Relaxed crystal structures

NpPdAuGe2 (I-4m2), relaxed in PBE:
{"group": "I-4m2", "cell": {"a": 4.281, "c": 10.649}, "sites": [["Np", "2a", 0, 0, 0], ["Pd", "2c", 0, 0.5, 0.25], ["Au", "2d", 0, 0.5, 0.75], ["Ge", "4e", 0, 0, 0.3854]]}
